Relaxed structures: P6/mmm ScB2(10-11) on Fm-3m HfN(100)

3 cells of ScB2(10-11) on 4 of HfN(100), with [01-1-1] along [011]; the film is strained by +1.3% and −4.3% in the plane and +0.4% along its normal. The learned potential PET-MAD placed the film on the substrate, for up to three pairs of terminations. DFT then relaxed up to 6 Å on each side of the interface, with the rest of the substrate held and the rest of the film rigid, and the same atoms of each slab alone.

The interface (36 B, 24 Hf, 24 N and 18 Sc atoms), relaxed in r2SCAN+rVV10:
102
Lattice="6.3839 0 0 0 6.3839 0 0 0 38.4" pbc="T T F"
N 0.007 0 6.684
N 3.199 0 6.684
N 0.007 3.192 6.684
N 3.199 3.192 6.684
Hf 1.601 1.596 6.885
Hf 4.793 1.596 6.885
Hf 1.601 4.788 6.885
Hf 4.793 4.788 6.885
N 1.6 1.595 9.024
N 4.792 1.595 9.024
Hf 0.002 3.191 9.045
Hf 3.194 3.191 9.045
N 1.6 4.787 9.024
N 4.792 4.787 9.024
Hf 0.002 6.383 9.045
Hf 3.194 6.383 9.045
N 0 0 11.297
N 3.192 0 11.297
Hf 1.596 1.596 11.297
Hf 4.788 1.596 11.297
N 0 3.192 11.297
N 3.192 3.192 11.297
Hf 1.596 4.788 11.297
Hf 4.788 4.788 11.297
N 1.591 1.601 13.519
N 4.782 1.598 13.535
N 1.592 4.793 13.535
N 4.78 4.795 13.529
Hf 3.183 0.008 13.575
Hf 6.382 0.011 13.556
Hf 0.002 3.189 13.584
Hf 3.18 3.193 13.556
N 3.184 0.007 15.846
Hf 1.587 1.603 15.8
Hf 4.769 1.61 15.824
Hf 1.581 4.806 15.823
Hf 4.786 4.788 15.817
N 6.367 0.008 15.887
N 3.183 3.208 15.887
N 6.374 3.2 15.906
N 1.592 1.598 17.917
N 4.805 4.769 17.93
Hf 3.179 0.011 18.051
N 4.704 1.591 18.079
Hf 0.04 3.151 18.076
N 1.599 4.869 18.079
Hf 6.318 0.007 18.433
Hf 3.184 3.256 18.434
B 4.318 5.252 20.505
B 0.203 0.939 20.603
B 2.247 2.983 20.602
Sc 4.147 1.281 20.722
Sc 1.906 5.423 20.721
Sc 6.198 3.372 20.974
B 3.728 3.73 21.079
B 5.84 5.842 21.079
B 1.638 1.549 21.245
B 2.432 0.755 22.613
B 4.539 2.893 22.615
B 0.293 5.031 22.615
Sc 6.325 1.093 22.983
Sc 2.093 3.245 22.983
Sc 4.199 5.372 22.971
B 3.87 1.445 23.329
B 5.994 3.576 23.348
B 1.741 5.7 23.329
B 4.658 0.66 24.771
B 0.398 2.788 24.783
B 2.526 4.912 24.771
Sc 2.197 0.989 25.12
Sc 4.311 3.129 25.116
Sc 0.057 5.259 25.116
B 6.11 1.331 25.492
B 1.854 3.459 25.492
B 3.982 5.587 25.492
B 0.522 0.536 26.935
B 2.65 2.664 26.935
B 4.778 4.792 26.935
Sc 4.433 0.884 27.289
Sc 0.177 3.012 27.289
Sc 2.305 5.14 27.289
B 1.973 1.213 27.642
B 4.101 3.341 27.642
B 6.229 5.469 27.642
B 2.751 0.434 29.103
B 4.879 2.562 29.103
B 0.623 4.69 29.103
Sc 0.286 0.774 29.396
Sc 2.414 2.902 29.396
Sc 4.542 5.03 29.396
B 4.19 1.123 29.811
B 6.318 3.251 29.811
B 2.062 5.379 29.811
B 5.024 0.291 31.278
B 0.768 2.419 31.278
B 2.896 4.547 31.278
Sc 2.544 0.645 31.664
Sc 4.672 2.773 31.664
Sc 0.416 4.901 31.664
B 0.115 0.945 31.755
B 2.243 3.072 31.755
B 4.37 5.2 31.755

The strained slab of P6/mmm ScB2(10-11) alone (36 B and 18 Sc atoms), relaxed in r2SCAN+rVV10:
54
Lattice="6.3839 0 0 0 6.3839 0 0 0 25.6" pbc="T T F"
B 0.067 0.987 7.258
Sc 4.018 1.291 7.337
B 2.195 3.114 7.258
Sc 6.146 3.419 7.337
B 4.323 5.242 7.258
Sc 1.89 5.547 7.337
B 1.543 1.638 7.747
B 3.671 3.766 7.747
B 5.8 5.894 7.747
B 2.39 0.793 9.194
B 4.517 2.92 9.194
B 0.261 5.048 9.194
Sc 6.282 1.156 9.594
Sc 2.026 3.284 9.594
Sc 4.154 5.412 9.594
B 3.825 1.484 9.906
B 5.953 3.612 9.906
B 1.697 5.741 9.906
B 4.613 0.697 11.363
B 0.357 2.825 11.363
B 2.485 4.953 11.363
Sc 2.146 1.036 11.701
Sc 4.274 3.164 11.701
Sc 0.018 5.292 11.701
B 6.063 1.374 12.079
B 1.807 3.502 12.079
B 3.935 5.63 12.079
B 0.475 0.579 13.523
B 2.603 2.707 13.523
B 4.731 4.835 13.523
Sc 4.387 0.926 13.876
Sc 0.131 3.054 13.876
Sc 2.259 5.183 13.876
B 1.927 1.255 14.229
B 4.054 3.383 14.229
B 6.183 5.511 14.229
B 2.704 0.476 15.691
B 4.832 2.604 15.691
B 0.576 4.732 15.691
Sc 0.239 0.816 15.984
Sc 2.368 2.944 15.984
Sc 4.495 5.072 15.984
B 4.144 1.165 16.398
B 6.272 3.293 16.398
B 2.016 5.421 16.398
B 4.977 0.333 17.865
B 0.721 2.461 17.865
B 2.849 4.589 17.865
Sc 2.497 0.687 18.252
B 0.068 0.987 18.342
Sc 4.625 2.815 18.252
B 2.196 3.115 18.342
Sc 0.369 4.943 18.252
B 4.324 5.243 18.342
